Relaxed surfaces of Au2Ti4N2Si (P63/mmc)

Miller indices refer to the conventional cell with roughly a = 3.0 Å, c = 30.9 Å. A slab's termination, or an adsorbate's site, needn't be the most stable one. Unless it was free, the lattice is the bulk crystal's, which may come from another functional.

A (0001) slab (4 Au, 4 N, 2 Si and 8 Ti atoms), relaxed in RPBE:
18
Lattice="3.0493 0 0 -1.5247 2.6408 0 0 0 43.3073" pbc="T T F"
Au 0 1.761 7.356
Ti 0 0 9.543
N 1.525 0.88 10.66
Ti 0 1.761 11.846
Si 0 0 13.875
Ti 0 1.761 15.902
N 1.525 0.88 17.09
Ti 0 0 18.207
Au 0 1.761 20.412
Au 1.525 0.88 22.895
Ti 0 0 25.101
N 0 1.761 26.217
Ti 1.525 0.88 27.406
Si 0 0 29.432
Ti 1.525 0.88 31.461
N 0 1.761 32.648
Ti 0 0 33.764
Au 1.525 0.88 35.951

A (0001) slab with O added as an adsorbate (16 Au, 16 N, 1 O, 8 Si and 32 Ti atoms), relaxed in RPBE with the first 36 atoms held:
73
Lattice="6.0986 0 0 -3.0493 5.2816 0 0 0 43.3073" pbc="T T F"
Au 0 1.761 6.106
Au 3.049 1.761 6.106
Au -1.525 4.401 6.106
Au 1.525 4.401 6.106
Ti 0 0 8.293
Ti 3.049 0 8.293
Ti -1.525 2.641 8.293
Ti 1.525 2.641 8.293
N 1.525 0.88 9.41
N 4.574 0.88 9.41
N 0 3.521 9.41
N 3.049 3.521 9.41
Ti 0 1.761 10.596
Ti 3.049 1.761 10.596
Ti -1.525 4.401 10.596
Ti 1.525 4.401 10.596
Si 0 0 12.625
Si 3.049 0 12.625
Si -1.525 2.641 12.625
Si 1.525 2.641 12.625
Ti 0 1.761 14.652
Ti 3.049 1.761 14.652
Ti -1.525 4.401 14.652
Ti 1.525 4.401 14.652
N 1.525 0.88 15.84
N 4.574 0.88 15.84
N 0 3.521 15.84
N 3.049 3.521 15.84
Ti 0 0 16.957
Ti 3.049 0 16.957
Ti -1.525 2.641 16.957
Ti 1.525 2.641 16.957
Au 0 1.761 19.162
Au 3.049 1.761 19.162
Au -1.525 4.401 19.162
Au 1.525 4.401 19.162
Au 1.525 0.88 21.646
Au 4.574 0.88 21.646
Au 0 3.521 21.646
Au 3.049 3.521 21.646
Ti 3.049 0 23.85
Ti -1.525 2.641 23.85
Ti 1.525 2.641 23.85
Ti -3.049 5.281 23.85
N 0 1.761 24.964
N 3.049 1.76 24.966
N -1.525 4.401 24.966
N 1.525 4.401 24.966
Ti 1.524 0.88 26.156
Ti 4.574 0.88 26.156
Ti 0 3.521 26.156
Ti 3.049 3.521 26.157
Si 0 0.002 28.176
Si 3.049 0 28.176
Si -1.523 2.64 28.176
Si 1.523 2.64 28.176
Ti 1.525 0.88 30.201
Ti 4.574 0.88 30.201
Ti 0 3.521 30.201
Ti 3.049 3.521 30.196
N 0 1.761 31.392
N 3.049 1.761 31.393
N -1.525 4.401 31.393
N 1.525 4.401 31.393
Ti 3.049 0 32.526
Ti 1.527 2.642 32.496
Ti 4.572 2.642 32.496
Ti 3.049 5.279 32.496
Au 3.049 3.521 34.614
Au 1.499 0.895 34.678
Au 4.599 0.895 34.678
Au 0 3.492 34.678
O 0 1.761 36.11

A (0001) slab with O added as an adsorbate (16 Au, 16 N, 1 O, 8 Si and 32 Ti atoms), relaxed in RPBE with the first 36 atoms held:
73
Lattice="6.0986 0 0 -3.0493 5.2816 0 0 0 43.3073" pbc="T T F"
Au 0 1.761 6.106
Au 3.049 1.761 6.106
Au -1.525 4.401 6.106
Au 1.525 4.401 6.106
Ti 0 0 8.293
Ti 3.049 0 8.293
Ti -1.525 2.641 8.293
Ti 1.525 2.641 8.293
N 1.525 0.88 9.41
N 4.574 0.88 9.41
N 0 3.521 9.41
N 3.049 3.521 9.41
Ti 0 1.761 10.596
Ti 3.049 1.761 10.596
Ti -1.525 4.401 10.596
Ti 1.525 4.401 10.596
Si 0 0 12.625
Si 3.049 0 12.625
Si -1.525 2.641 12.625
Si 1.525 2.641 12.625
Ti 0 1.761 14.652
Ti 3.049 1.761 14.652
Ti -1.525 4.401 14.652
Ti 1.525 4.401 14.652
N 1.525 0.88 15.84
N 4.574 0.88 15.84
N 0 3.521 15.84
N 3.049 3.521 15.84
Ti 0 0 16.957
Ti 3.049 0 16.957
Ti -1.525 2.641 16.957
Ti 1.525 2.641 16.957
Au 0 1.761 19.162
Au 3.049 1.761 19.162
Au -1.525 4.401 19.162
Au 1.525 4.401 19.162
Au 1.525 0.88 21.644
Au 4.574 0.88 21.644
Au 0 3.521 21.645
Au 3.049 3.521 21.644
Ti 0 0 23.848
Ti 3.049 0.001 23.848
Ti 1.526 2.64 23.848
Ti 4.573 2.64 23.848
N 0 1.759 24.963
N 3.049 1.761 24.965
N -1.526 4.402 24.963
N 1.526 4.402 24.963
Ti 0 3.521 26.147
Ti 1.525 0.88 26.158
Ti 4.574 0.88 26.158
Ti 3.049 3.521 26.158
Si 0 0 28.173
Si -1.507 2.651 28.175
Si 1.507 2.651 28.175
Si 0 5.261 28.175
Ti 1.524 0.88 30.191
Ti 4.575 0.88 30.191
Ti 0 3.521 30.225
Ti 3.049 3.522 30.191
N 0 1.756 31.401
N 3.049 1.761 31.369
N -1.528 4.403 31.401
N 1.528 4.403 31.401
Ti 0 0 32.475
Ti 3.049 0.035 32.516
Ti 1.555 2.623 32.516
Ti 4.544 2.623 32.516
Au 0 3.521 34.585
Au 1.479 0.854 34.687
Au 4.619 0.854 34.687
Au 3.049 3.574 34.687
O 0 0 36.169
